Relaxed structures from a DFT study of Ag on Co's site at the prismatic ⟨a⟩ edge dislocation in Co (P63/mmc)

They can include metastable forms and reference structures, such as a clean host or a free molecule. Learned potentials proposed many of the starting structures, and made any amorphous part.

The defect in the dipole's cell (AgCo647, net moment 1071.1 μB), relaxed in RPBE with the first 422 atoms held:
648
Lattice="34.2018 0 0 1.196 26.1624 0 0 0 8.156" pbc="T T T"
Co 28.325 1.156 0.001
Co 30.947 1.248 0.001
Co 17.907 1.325 0.001
Co 15.282 1.448 0.001
Co 33.582 1.363 0.001
Co 2.027 1.491 0.001
Co 4.681 1.609 0.001
Co 12.645 1.569 0.001
Co 7.336 1.68 0.001
Co 10.004 1.654 0.001
Co 21.863 3.33 0.001
Co 24.433 3.286 0.001
Co 27.003 3.29 0.001
Co 29.584 3.343 0.001
Co 19.279 3.416 0.001
Co 32.184 3.433 0.001
Co 0.604 3.548 0.001
Co 16.681 3.523 0.001
Co 14.055 3.643 0.001
Co 3.256 3.677 0.001
Co 5.948 3.788 0.001
Co 8.689 3.794 0.001
Co 11.393 3.764 0.001
Co 20.625 5.539 0.001
Co 23.17 5.476 0.001
Co 25.712 5.454 0
Co 28.258 5.478 0
Co 30.814 5.542 0
Co 18.069 5.632 0.001
Co 33.387 5.639 0
Co 15.489 5.74 0.001
Co 1.791 5.756 0
Co 4.462 5.893 0
Co 12.86 5.859 0.001
Co 7.307 5.96 0.001
Co 10.089 5.976 0.001
Co 24.451 7.643 0
Co 26.961 7.641 0
Co 21.945 7.691 0.001
Co 29.471 7.686 0
Co 19.448 7.778 0.001
Co 31.973 7.774 0
Co 16.964 7.889 0.001
Co 34.456 7.896 0.001
Co 14.511 8.026 0.001
Co 2.693 8.055 0.001
Co 12.108 8.194 0.001
Co 5.075 8.252 0.001
Co 7.418 8.374 0.002
Co 9.756 8.363 0.001
Co 30.647 9.928 0
Co 33.101 10.05 0.001
Co 18.301 10.056 0.001
Co 1.332 10.203 0.001
Co 15.864 10.191 0.001
Co 13.442 10.341 0.001
Co 3.75 10.373 0.001
Co 6.172 10.517 0.001
Co 11.025 10.488 0.001
Co 8.597 10.565 0.001
Co 34.24 12.359 0.001
Co 2.466 12.515 0.001
Co 14.72 12.501 0.001
Co 4.905 12.645 0.001
Co 12.286 12.629 0.001
Co 7.365 12.718 0.001
Co 9.833 12.71 0.001
Co 1.202 14.665 0.001
Co 3.648 14.791 0.001
Co 13.531 14.785 0.001
Co 6.114 14.875 0.001
Co 8.594 14.902 0.001
Co 11.071 14.87 0.001
Co 2.369 16.935 0.001
Co 4.845 17.024 0.001
Co 12.322 17.026 0.001
Co 7.337 17.072 0.001
Co 9.833 17.072 0.001
Co 1.031 19.062 0.001
Co 3.535 19.158 0.001
Co 6.054 19.223 0.001
Co 8.577 19.248 0.001
Co 11.097 19.229 0.001
Co 13.61 19.169 0.001
Co 2.163 21.256 0.001
Co 4.732 21.344 0.001
Co 14.95 21.284 0.001
Co 7.291 21.399 0.001
Co 9.845 21.406 0.001
Co 12.396 21.365 0.001
Co 34.966 23.315 0.001
Co 3.377 23.429 0.001
Co 5.975 23.517 0.001
Co 11.141 23.542 0.001
Co 13.726 23.47 0.001
Co 8.561 23.56 0.001
Co 17.711 25.425 0.001
Co 33.546 25.354 0.001
Co 1.986 25.481 0.001
Co 15.089 25.548 0.001
Co 4.62 25.599 0.001
Co 12.473 25.646 0.001
Co 7.243 25.683 0.001
Co 9.857 25.705 0.001
Co 29.657 0.562 2.04
Co 16.566 0.744 2.04
Co 32.291 0.679 2.04
Co 0.731 0.806 2.04
Co 3.376 0.924 2.04
Co 13.939 0.867 2.04
Co 6.025 1.021 2.04
Co 8.662 1.047 2.04
Co 11.309 0.97 2.04
Co 23.138 2.623 2.04
Co 25.718 2.604 2.04
Co 28.304 2.644 2.04
Co 20.552 2.698 2.04
Co 30.901 2.732 2.04
Co 17.96 2.802 2.04
Co 33.513 2.845 2.04
Co 15.352 2.922 2.04
Co 1.942 2.969 2.04
Co 12.724 3.042 2.04
Co 4.597 3.087 2.04
Co 10.064 3.137 2.04
Co 7.308 3.195 2.04
Co 21.884 4.802 2.04
Co 24.435 4.759 2.039
Co 26.988 4.764 2.04
Co 29.547 4.817 2.04
Co 19.329 4.884 2.04
Co 32.116 4.905 2.04
Co 0.498 5.011 2.04
Co 16.766 4.986 2.04
Co 3.113 5.12 2.04
Co 14.178 5.092 2.04
Co 5.794 5.2 2.04
Co 8.76 5.176 2.04
Co 11.54 5.184 2.04
Co 23.183 6.936 2.039
Co 25.704 6.915 2.039
Co 28.227 6.94 2.039
Co 20.671 6.998 2.04
Co 30.746 7.003 2.039
Co 18.172 7.089 2.04
Co 33.251 7.098 2.04
Co 1.523 7.213 2.04
Co 15.695 7.195 2.04
Co 3.937 7.349 2.04
Co 13.263 7.314 2.04
Co 10.896 7.438 2.04
Co 6.281 7.463 2.041
Co 8.582 7.479 2.041
Co 29.437 9.137 2.039
Co 19.489 9.227 2.04
Co 31.914 9.225 2.04
Co 17.037 9.339 2.04
Co 34.367 9.346 2.04
Co 2.593 9.495 2.04
Co 14.605 9.47 2.04
Co 12.192 9.616 2.04
Co 5.001 9.655 2.04
Co 9.791 9.741 2.04
Co 7.399 9.761 2.041
Co 33.081 11.494 2.04
Co 1.31 11.644 2.04
Co 15.879 11.634 2.04
Co 3.734 11.798 2.04
Co 13.454 11.774 2.04
Co 6.161 11.919 2.04
Co 11.028 11.897 2.04
Co 8.596 11.958 2.04
Co 34.246 13.8 2.04
Co 14.705 13.942 2.04
Co 2.472 13.952 2.04
Co 4.911 14.076 2.04
Co 7.362 14.142 2.04
Co 9.819 14.136 2.04
Co 12.267 14.062 2.04
Co 1.183 16.109 2.04
Co 3.635 16.233 2.04
Co 13.528 16.227 2.04
Co 6.105 16.314 2.04
Co 8.584 16.34 2.04
Co 11.061 16.309 2.04
Co 2.308 18.386 2.04
Co 4.811 18.475 2.04
Co 7.321 18.523 2.04
Co 9.83 18.522 2.04
Co 12.336 18.475 2.04
Co 35.093 20.521 2.04
Co 3.465 20.619 2.04
Co 13.654 20.628 2.04
Co 6.022 20.685 2.04
Co 8.568 20.71 2.04
Co 11.11 20.689 2.04
Co 33.674 22.612 2.04
Co 2.094 22.727 2.04
Co 4.695 22.818 2.04
Co 12.416 22.836 2.04
Co 14.999 22.752 2.04
Co 7.276 22.873 2.04
Co 9.846 22.879 2.04
Co 32.25 24.669 2.04
Co 16.37 24.843 2.04
Co 34.897 24.797 2.04
Co 3.33 24.912 2.04
Co 5.953 25.005 2.04
Co 8.555 25.049 2.04
Co 11.148 25.03 2.04
Co 13.756 24.95 2.04
Co 28.325 1.156 4.079
Co 30.947 1.248 4.079
Co 17.907 1.325 4.079
Co 15.282 1.448 4.079
Co 33.582 1.363 4.079
Co 2.027 1.491 4.079
Co 4.681 1.609 4.079
Co 12.645 1.569 4.079
Co 7.336 1.68 4.079
Co 10.004 1.654 4.079
Co 21.863 3.33 4.079
Co 24.433 3.286 4.079
Co 27.003 3.29 4.079
Co 29.584 3.343 4.079
Co 19.279 3.416 4.079
Co 32.184 3.433 4.079
Co 0.604 3.548 4.078
Co 16.681 3.523 4.079
Co 14.055 3.643 4.079
Co 3.256 3.677 4.079
Co 5.948 3.788 4.079
Co 8.689 3.794 4.079
Co 11.393 3.764 4.079
Co 20.625 5.539 4.079
Co 23.17 5.476 4.079
Co 25.712 5.454 4.078
Co 28.258 5.478 4.078
Co 30.814 5.542 4.078
Co 18.069 5.632 4.079
Co 33.387 5.639 4.078
Co 15.489 5.74 4.079
Co 1.791 5.756 4.078
Co 4.462 5.893 4.078
Co 12.86 5.859 4.079
Co 7.307 5.96 4.079
Co 10.089 5.976 4.079
Co 24.451 7.643 4.078
Co 26.961 7.641 4.078
Co 21.945 7.691 4.079
Co 29.471 7.686 4.078
Co 19.448 7.778 4.079
Co 31.973 7.774 4.078
Co 16.964 7.889 4.079
Co 34.456 7.897 4.079
Co 14.511 8.026 4.079
Co 2.693 8.055 4.079
Co 12.108 8.194 4.079
Co 5.075 8.252 4.079
Co 7.418 8.374 4.08
Co 9.756 8.363 4.079
Co 30.647 9.928 4.078
Co 33.101 10.05 4.079
Co 18.301 10.056 4.079
Co 1.332 10.203 4.079
Co 15.864 10.191 4.079
Co 13.442 10.341 4.079
Co 3.75 10.373 4.079
Co 6.172 10.517 4.079
Co 11.025 10.488 4.079
Co 8.597 10.565 4.079
Co 34.24 12.359 4.079
Co 2.466 12.515 4.079
Co 14.72 12.501 4.079
Co 4.905 12.645 4.079
Co 12.286 12.629 4.079
Co 7.365 12.718 4.079
Co 9.833 12.71 4.079
Co 1.202 14.665 4.079
Co 3.648 14.791 4.079
Co 13.531 14.785 4.079
Co 6.114 14.875 4.079
Co 8.594 14.902 4.079
Co 11.071 14.87 4.079
Co 2.369 16.935 4.079
Co 4.845 17.024 4.079
Co 12.322 17.026 4.079
Co 7.337 17.072 4.079
Co 9.833 17.072 4.079
Co 1.031 19.062 4.079
Co 3.535 19.158 4.079
Co 6.054 19.223 4.079
Co 8.577 19.248 4.079
Co 11.097 19.229 4.079
Co 13.61 19.169 4.079
Co 2.163 21.256 4.079
Co 4.732 21.344 4.079
Co 14.95 21.284 4.079
Co 7.291 21.399 4.079
Co 9.845 21.406 4.079
Co 12.396 21.365 4.079
Co 34.966 23.315 4.079
Co 3.377 23.429 4.079
Co 5.975 23.517 4.079
Co 11.141 23.542 4.079
Co 13.726 23.47 4.079
Co 8.561 23.56 4.079
Co 17.711 25.425 4.079
Co 33.546 25.354 4.079
Co 1.986 25.481 4.079
Co 15.089 25.548 4.079
Co 4.62 25.599 4.079
Co 12.473 25.646 4.079
Co 7.243 25.683 4.079
Co 9.857 25.705 4.079
Co 29.657 0.562 6.118
Co 16.566 0.744 6.118
Co 32.291 0.679 6.118
Co 0.731 0.806 6.118
Co 3.376 0.924 6.118
Co 13.939 0.867 6.118
Co 6.025 1.021 6.118
Co 8.662 1.047 6.118
Co 11.309 0.97 6.118
Co 23.138 2.623 6.118
Co 25.718 2.604 6.118
Co 28.304 2.644 6.118
Co 20.552 2.698 6.118
Co 30.901 2.732 6.118
Co 17.96 2.802 6.118
Co 33.513 2.845 6.118
Co 15.352 2.922 6.118
Co 1.942 2.969 6.118
Co 12.724 3.042 6.118
Co 4.597 3.087 6.118
Co 10.064 3.137 6.118
Co 7.308 3.195 6.118
Co 21.884 4.802 6.118
Co 24.435 4.759 6.117
Co 26.988 4.764 6.118
Co 29.547 4.817 6.118
Co 19.329 4.884 6.118
Co 32.116 4.905 6.118
Co 0.498 5.011 6.118
Co 16.766 4.986 6.118
Co 3.113 5.12 6.118
Co 14.178 5.092 6.118
Co 5.794 5.2 6.118
Co 8.76 5.176 6.118
Co 11.54 5.184 6.118
Co 23.183 6.936 6.117
Co 25.704 6.915 6.117
Co 28.227 6.94 6.117
Co 20.671 6.998 6.118
Co 30.746 7.003 6.117
Co 18.172 7.089 6.118
Co 33.251 7.098 6.118
Co 1.523 7.213 6.118
Co 15.695 7.195 6.118
Co 3.937 7.349 6.118
Co 13.263 7.314 6.118
Co 10.896 7.438 6.118
Co 6.281 7.463 6.119
Co 8.582 7.479 6.119
Co 29.437 9.137 6.117
Co 19.489 9.227 6.118
Co 31.914 9.225 6.118
Co 17.037 9.339 6.118
Co 34.367 9.346 6.118
Co 2.593 9.495 6.118
Co 14.605 9.47 6.118
Co 12.192 9.616 6.118
Co 5.001 9.655 6.118
Co 9.791 9.741 6.118
Co 7.399 9.761 6.119
Co 33.081 11.494 6.118
Co 1.31 11.644 6.118
Co 15.879 11.634 6.118
Co 3.734 11.798 6.118
Co 13.454 11.774 6.118
Co 6.161 11.919 6.118
Co 11.028 11.897 6.118
Co 8.596 11.958 6.118
Co 34.246 13.8 6.118
Co 14.705 13.942 6.118
Co 2.472 13.952 6.118
Co 4.911 14.076 6.118
Co 7.362 14.142 6.118
Co 9.819 14.136 6.118
Co 12.267 14.062 6.118
Co 1.183 16.109 6.118
Co 3.635 16.233 6.118
Co 13.528 16.227 6.118
Co 6.105 16.314 6.118
Co 8.584 16.34 6.118
Co 11.061 16.309 6.118
Co 2.308 18.386 6.118
Co 4.811 18.475 6.118
Co 7.321 18.523 6.118
Co 9.83 18.522 6.118
Co 12.336 18.475 6.118
Co 35.093 20.521 6.118
Co 3.465 20.619 6.118
Co 13.654 20.628 6.118
Co 6.022 20.685 6.118
Co 8.568 20.71 6.118
Co 11.11 20.689 6.118
Co 33.674 22.612 6.118
Co 2.094 22.727 6.118
Co 4.695 22.818 6.118
Co 12.416 22.836 6.118
Co 14.999 22.752 6.118
Co 7.276 22.873 6.118
Co 9.846 22.879 6.118
Co 32.25 24.669 6.118
Co 16.37 24.843 6.118
Co 34.897 24.797 6.118
Co 3.33 24.912 6.118
Co 5.953 25.005 6.118
Co 8.555 25.049 6.118
Co 11.148 25.03 6.118
Co 13.756 24.95 6.118
Co 23.13 1.137 0
Co 25.724 1.115 0
Co 20.521 1.219 0
Co 25.699 9.819 0
Co 28.178 9.845 0
Co 20.754 9.937 0.001
Co 23.221 9.852 0.001
Co 26.921 12.013 0.001
Co 22.014 12.097 0.002
Co 29.372 12.08 0
Co 19.578 12.223 0.001
Co 31.811 12.204 0
Co 17.148 12.361 0.001
Co 23.254 14.25 0
Co 25.69 14.192 0
Co 30.55 14.356 0
Co 18.405 14.531 0.001
Co 32.974 14.513 0.001
Co 15.973 14.666 0.001
Co 26.883 16.4 0.018
Co 22.098 16.55 0.015
Co 19.678 16.695 0
Co 31.694 16.66 0
Co 17.245 16.827 0.001
Co 34.12 16.812 0
Co 14.793 16.94 0.001
Co 18.574 18.973 0.001
Co 16.103 19.079 0
Co 25.537 20.994 0.027
Co 28.475 20.975 0.007
Co 31.163 21.041 0.002
Co 20.089 21.08 0
Co 17.508 21.184 0
Co 33.781 21.151 0.001
Co 24.211 23.03 0.003
Co 29.682 23.077 0.002
Co 32.335 23.192 0.001
Co 18.916 23.25 -0.001
Co 16.316 23.368 0
Co 25.616 25.121 0.002
Co 28.259 25.147 -0.001
Co 22.965 25.199 0.002
Co 30.903 25.239 0.001
Co 21.803 0.53 2.04
Co 24.423 0.469 2.04
Co 27.04 0.486 2.04
Co 19.181 0.632 2.04
Co 21.959 9.138 2.04
Co 24.448 9.09 2.039
Co 26.945 9.088 2.039
Co 23.211 11.292 2.039
Co 25.689 11.257 2.039
Co 28.171 11.282 2.039
Co 20.75 11.377 2.04
Co 30.637 11.365 2.039
Co 18.309 11.499 2.04
Co 24.454 13.439 2.039
Co 26.921 13.436 2.039
Co 21.997 13.534 2.04
Co 29.382 13.505 2.039
Co 31.822 13.638 2.04
Co 19.562 13.661 2.04
Co 17.134 13.803 2.04
Co 23.259 15.647 2.04
Co 25.698 15.578 2.038
Co 28.134 15.624 2.039
Co 20.831 15.815 2.04
Co 30.55 15.771 2.04
Co 18.412 15.974 2.04
Co 32.96 15.951 2.04
Co 15.977 16.11 2.04
Co 27.012 17.792 2.039
Co 29.283 17.89 2.039
Co 22.079 17.97 2.041
Ag 24.567 17.959 2.04
Co 19.735 18.141 2.04
Co 31.632 18.097 2.04
Co 17.297 18.276 2.04
Co 34.042 18.262 2.04
Co 14.828 18.39 2.04
Co 26.949 20.205 2.04
Co 21.407 20.318 2.04
Co 29.799 20.262 2.04
Co 18.78 20.43 2.04
Co 32.486 20.405 2.04
Co 16.206 20.536 2.04
Co 24.101 20.466 2.041
Co 25.614 22.429 2.04
Co 28.326 22.381 2.04
Co 20.203 22.535 2.04
Co 22.821 22.492 2.04
Co 31.019 22.48 2.04
Co 17.591 22.646 2.04
Co 24.271 24.538 2.04
Co 26.957 24.509 2.04
Co 21.602 24.639 2.04
Co 29.601 24.554 2.04
Co 18.987 24.725 2.04
Co 23.13 1.137 4.079
Co 25.724 1.115 4.08
Co 20.521 1.219 4.08
Co 25.699 9.819 4.078
Co 28.178 9.845 4.078
Co 20.754 9.937 4.079
Co 23.221 9.852 4.078
Co 24.464 12.019 4.08
Co 26.921 12.013 4.077
Co 22.014 12.097 4.077
Co 29.372 12.08 4.079
Co 19.578 12.223 4.079
Co 31.811 12.204 4.079
Co 17.148 12.361 4.079
Co 23.254 14.25 4.079
Co 25.69 14.192 4.079
Co 28.122 14.237 4.08
Co 20.831 14.394 4.08
Co 30.55 14.356 4.079
Co 18.405 14.531 4.079
Co 32.974 14.513 4.079
Co 15.973 14.666 4.079
Co 24.493 16.391 4.122
Co 26.882 16.401 4.06
Co 29.284 16.497 4.081
Co 22.098 16.551 4.064
Co 19.678 16.695 4.079
Co 31.694 16.66 4.079
Co 17.245 16.827 4.079
Co 34.12 16.812 4.079
Co 14.793 16.94 4.079
Co 28.032 18.703 4.089
Co 30.369 18.807 4.08
Co 21 18.851 4.082
Co 32.771 18.948 4.081
Co 18.574 18.973 4.079
Co 16.103 19.079 4.08
Co 22.706 21.028 4.083
Co 25.537 20.994 4.053
Co 28.475 20.975 4.074
Co 31.163 21.041 4.079
Co 20.089 21.08 4.08
Co 17.508 21.184 4.08
Co 33.781 21.151 4.079
Co 24.211 23.03 4.077
Co 26.975 22.984 4.083
Co 29.682 23.077 4.078
Co 21.526 23.151 4.083
Co 32.335 23.192 4.079
Co 18.916 23.25 4.08
Co 16.315 23.368 4.08
Co 25.616 25.121 4.078
Co 28.259 25.147 4.081
Co 22.965 25.199 4.078
Co 30.903 25.239 4.079
Co 20.326 25.313 4.082
Co 25.733 18.708 4.248
Co 23.363 18.803 4.177
Co 21.805 0.521 6.118
Co 24.421 0.461 6.118
Co 27.036 0.482 6.118
Co 19.187 0.625 6.118
Co 21.96 9.138 6.118
Co 24.448 9.09 6.117
Co 26.945 9.089 6.117
Co 23.211 11.29 6.117
Co 25.689 11.256 6.117
Co 28.169 11.284 6.117
Co 20.751 11.377 6.118
Co 30.636 11.366 6.117
Co 18.309 11.499 6.118
Co 24.451 13.445 6.117
Co 26.919 13.435 6.117
Co 21.993 13.526 6.118
Co 29.38 13.508 6.117
Co 31.82 13.641 6.118
Co 19.56 13.661 6.118
Co 17.134 13.804 6.118
Co 25.693 15.593 6.117
Co 28.118 15.633 6.117
Co 23.249 15.656 6.117
Co 20.833 15.818 6.118
Co 30.54 15.777 6.117
Co 18.413 15.974 6.118
Co 32.956 15.952 6.118
Co 15.979 16.111 6.118
Co 24.509 17.771 6.117
Co 26.907 17.756 6.117
Co 22.143 17.928 6.117
Co 29.238 17.897 6.117
Co 19.752 18.138 6.118
Co 31.608 18.098 6.118
Co 17.309 18.277 6.118
Co 34.035 18.261 6.118
Co 14.83 18.389 6.118
Co 24.228 20.219 6.118
Co 26.975 20.203 6.118
Co 21.434 20.288 6.118
Co 29.803 20.263 6.118
Co 18.791 20.426 6.118
Co 32.485 20.404 6.118
Co 16.208 20.535 6.118
Co 22.878 22.42 6.118
Co 25.595 22.374 6.118
Co 28.332 22.376 6.118
Co 20.221 22.518 6.118
Co 31.019 22.481 6.118
Co 17.595 22.643 6.118
Co 24.274 24.515 6.118
Co 26.945 24.491 6.118
Co 21.625 24.609 6.118
Co 29.599 24.554 6.118
Co 18.993 24.72 6.118
Co 25.732 18.707 7.989
Co 24.493 16.391 8.114
Co 28.033 18.703 8.144
Co 23.363 18.803 8.058
Co 24.464 12.019 8.155
Co 28.122 14.237 8.154
Co 20.831 14.393 8.155
Co 29.284 16.497 8.154
Co 30.369 18.807 8.155
Co 21 18.851 8.152
Co 32.771 18.948 8.155
Co 22.706 21.028 8.152
Co 26.975 22.984 8.153
Co 21.526 23.151 8.152
Co 20.326 25.313 8.154
